Relaxed structures: Fm-3m Pb(100) on C2/m NbSb2(20-1)

4 cells of Pb(100) on 2 of NbSb2(20-1), with [011] along [010]; the film is strained by +4.2% and +4.1% in the plane and −6.7% along its normal. The learned potential PET-MAD placed the film on the substrate, for up to three pairs of terminations. DFT then relaxed up to 6 Å on each side of the interface, with the rest of the substrate held and the rest of the film rigid, and the same atoms of each slab alone.

The interface (Nb12Pb20Sb24), relaxed in r2SCAN+rVV10:
56
Lattice="3.6578 0 0 0 14.6091 0 0 0 38.4" pbc="T T F"
Sb 3.653 6.521 6.85
Sb 1.824 13.825 6.85
Sb 3.653 2.414 7.1
Sb 1.825 9.719 7.1
Nb 1.821 4.524 7.92
Nb 3.651 11.829 7.92
Nb 3.653 0.125 9.017
Nb 1.824 7.429 9.017
Sb 1.823 2.211 9.564
Sb 3.652 9.515 9.564
Sb 3.654 5.359 9.95
Sb 1.825 12.664 9.95
Sb 1.829 7.257 11.925
Sb 0 14.561 11.925
Sb 1.829 3.098 12.245
Sb 0 10.402 12.245
Nb 0 5.181 12.88
Nb 1.829 12.485 12.88
Nb 1.829 0.809 14.033
Nb 0 8.114 14.033
Sb 0 2.892 14.668
Sb 1.829 10.197 14.668
Sb 1.829 6.038 14.988
Sb 0 13.342 14.988
Sb 1.823 0.622 16.978
Sb 0.005 7.926 16.978
Sb 0.009 3.768 17.371
Sb 1.82 11.073 17.37
Nb 1.832 5.855 17.942
Nb 3.655 13.16 17.943
Nb 0.001 1.479 19.059
Nb 1.827 8.784 19.058
Sb 1.849 3.531 19.893
Sb 3.636 10.835 19.892
Sb 3.646 6.77 19.995
Sb 1.84 14.074 19.996
Pb 0.394 1.536 22.195
Pb 1.429 8.842 22.192
Pb 0.884 5.129 22.498
Pb 0.932 12.435 22.498
Pb 2.709 3.252 24.747
Pb 2.793 7.066 24.719
Pb 2.762 10.558 24.747
Pb 2.675 14.371 24.719
Pb 0.906 1.51 27.028
Pb 0.906 5.162 27.028
Pb 0.906 8.814 27.028
Pb 0.906 12.467 27.028
Pb 2.732 3.33 29.445
Pb 2.732 6.982 29.445
Pb 2.732 10.635 29.445
Pb 2.732 14.287 29.445
Pb 0.908 1.505 31.661
Pb 0.908 5.157 31.661
Pb 0.908 8.81 31.661
Pb 0.908 12.462 31.661

The strained slab of Fm-3m Pb(100) alone (Pb20), relaxed in r2SCAN+rVV10:
20
Lattice="3.6578 0 0 0 14.6091 0 0 0 22.4" pbc="T T F"
Pb 0.912 1.671 6.692
Pb 0.908 4.999 6.69
Pb 0.905 8.975 6.691
Pb 0.906 12.303 6.688
Pb 2.733 6.987 8.722
Pb 2.736 14.29 8.723
Pb 2.736 3.336 8.949
Pb 2.735 10.639 8.948
Pb 0.906 1.513 11.159
Pb 0.906 5.165 11.159
Pb 0.906 8.817 11.159
Pb 0.906 12.47 11.159
Pb 2.732 3.333 13.576
Pb 2.732 6.985 13.576
Pb 2.732 10.638 13.576
Pb 2.732 14.29 13.576
Pb 0.908 1.508 15.792
Pb 0.908 5.16 15.792
Pb 0.908 8.813 15.792
Pb 0.908 12.465 15.792
